Relaxed surfaces of CrGa3Zn8N4O8 (P1)

Miller indices refer to the conventional cell with roughly a = 6.4 Å, b = 8.5 Å, c = 5.2 Å, alpha = 90.0°, beta = 90.0°, gamma = 79.2°. A slab's termination, or an adsorbate's site, needn't be the most stable one. Unless it was free, the lattice is the bulk crystal's, which may come from another functional.

A (010) slab (4 Cr, 12 Ga, 16 N, 32 O and 32 Zn atoms), relaxed in r2SCAN with the first 32 atoms held:
96
Lattice="5.2017 0 0 0.0203 12.8035 0 0 0 29.3802" pbc="T T F"
Zn 2.772 0.03 12.755
O 4.753 0.04 12.763
Zn 2.776 3.209 12.754
O 4.756 3.219 12.761
Zn 2.782 6.432 12.755
O 4.763 6.442 12.763
Zn 2.786 9.611 12.754
O 4.766 9.621 12.761
O 2.11 4.818 13.683
O 2.12 11.219 13.683
Zn 0.16 1.629 13.792
O 2.195 1.622 13.803
Zn 0.112 4.829 13.785
Zn 0.17 8.031 13.792
O 2.205 8.023 13.803
Zn 0.122 11.231 13.785
Ga 2.819 1.644 15.637
Cr 2.786 4.855 15.577
Ga 2.829 8.045 15.637
Cr 2.797 11.257 15.577
N 4.74 1.647 15.677
N 4.718 4.855 15.705
N 4.751 8.049 15.677
N 4.728 11.256 15.705
N 2.154 0.042 16.484
Ga 0.22 0.05 16.507
Ga 0.222 3.248 16.497
N 2.153 3.257 16.457
N 2.164 6.444 16.484
Ga 0.231 6.452 16.507
Ga 0.232 9.65 16.497
N 2.163 9.659 16.457
Cr 2.734 3.225 7.225
Cr 2.744 9.627 7.225
N 4.599 0.022 7.314
N 4.532 3.226 7.329
N 4.609 6.424 7.314
N 4.542 9.627 7.329
Ga 2.791 0.02 7.499
Ga 2.801 6.422 7.499
Ga 0.068 1.624 8.011
N 1.996 1.652 8.015
Ga 0.073 4.823 8.017
N 2.002 4.795 8.028
Ga 0.078 8.026 8.011
N 2.006 8.054 8.015
Ga 0.084 11.224 8.017
N 2.012 11.196 8.028
Zn 2.734 1.647 9.903
O 4.744 1.626 9.922
Zn 2.734 4.8 9.922
O 4.746 4.825 9.929
Zn 2.745 8.049 9.903
O 4.754 8.028 9.922
Zn 2.744 11.202 9.922
O 4.756 11.226 9.929
Zn 0.162 0.025 10.895
O 2.151 0.032 10.902
Zn 0.156 3.223 10.896
O 2.14 3.215 10.92
Zn 0.172 6.427 10.895
O 2.162 6.434 10.902
Zn 0.166 9.625 10.896
O 2.15 9.616 10.92
O 4.859 0.052 18.345
O 4.863 3.249 18.336
Zn 2.825 3.258 18.342
O 4.87 6.454 18.345
Zn 2.835 9.66 18.342
O 4.873 9.651 18.336
Zn 2.824 0.045 18.362
Zn 2.834 6.446 18.362
Zn 0.318 1.653 19.293
Zn 0.318 4.848 19.29
Zn 0.328 8.054 19.293
Zn 0.329 11.25 19.29
O 2.28 1.657 19.368
O 2.281 4.848 19.372
O 2.29 8.059 19.368
O 2.291 11.25 19.372
O 4.873 1.653 21.181
O 4.878 4.85 21.179
O 4.883 8.055 21.181
O 4.888 11.252 21.179
Zn 2.903 1.654 21.312
Zn 2.908 4.848 21.316
Zn 2.913 8.056 21.312
Zn 2.918 11.25 21.316
Zn 0.49 0.049 21.842
Zn 0.497 3.25 21.848
Zn 0.5 6.451 21.842
Zn 0.507 9.652 21.848
O 2.301 0.052 22.163
O 2.306 3.251 22.175
O 2.311 6.454 22.163
O 2.316 9.653 22.175

A (100) slab (2 Cr, 6 Ga, 8 N, 16 O and 16 Zn atoms, net moment 0.1 μB), relaxed in r2SCAN with the first 16 atoms held:
48
Lattice="5.2017 0 0 0.1306 8.5928 0 0 0 26.1342" pbc="T T F"
Zn 0.173 7.378 11.32
O 2.15 7.382 11.31
Zn 2.641 0.596 11.665
O 4.622 0.606 11.656
Ga 0.09 4.284 12.356
N 2.023 4.26 12.36
Zn 2.71 6.081 12.708
O 4.737 6.097 12.702
O 1.969 1.202 13.426
Zn 5.173 1.304 13.433
Cr 2.646 3.069 13.748
N 4.578 3.194 13.773
Zn 0.162 6.767 14.467
O 2.139 6.771 14.477
Zn 2.766 8.577 14.829
O 4.746 8.586 14.821
O 2.035 2.567 7.204
Zn 0.145 2.7 7.399
Cr 2.703 4.246 7.525
N 4.501 4.389 7.522
O 2.173 8.022 8.214
Zn 2.674 1.208 8.449
Zn 0.331 8.072 8.444
O 4.657 1.233 8.483
N 2.002 4.855 9.205
Ga 5.27 4.893 9.195
Zn 2.707 6.688 9.494
O 4.732 6.709 9.55
Zn 0.043 1.939 10.317
O 2.072 1.926 10.289
Ga 2.68 3.73 10.616
N 4.604 3.784 10.641
N 2.023 3.617 15.474
Ga 0.084 3.683 15.48
Zn 2.718 5.44 15.827
O 4.747 5.484 15.876
Zn 0.031 0.692 16.623
O 2.054 0.702 16.592
N 4.592 2.548 16.9
Ga 2.674 2.493 16.954
Zn 0.179 6.222 17.723
O 2.157 6.179 17.658
Zn 2.939 7.912 17.712
O 4.781 8.006 17.933
Ga 0.245 3.305 18.406
N 2.016 3.017 18.65
Zn 2.832 4.714 18.797
O 4.711 4.875 18.987
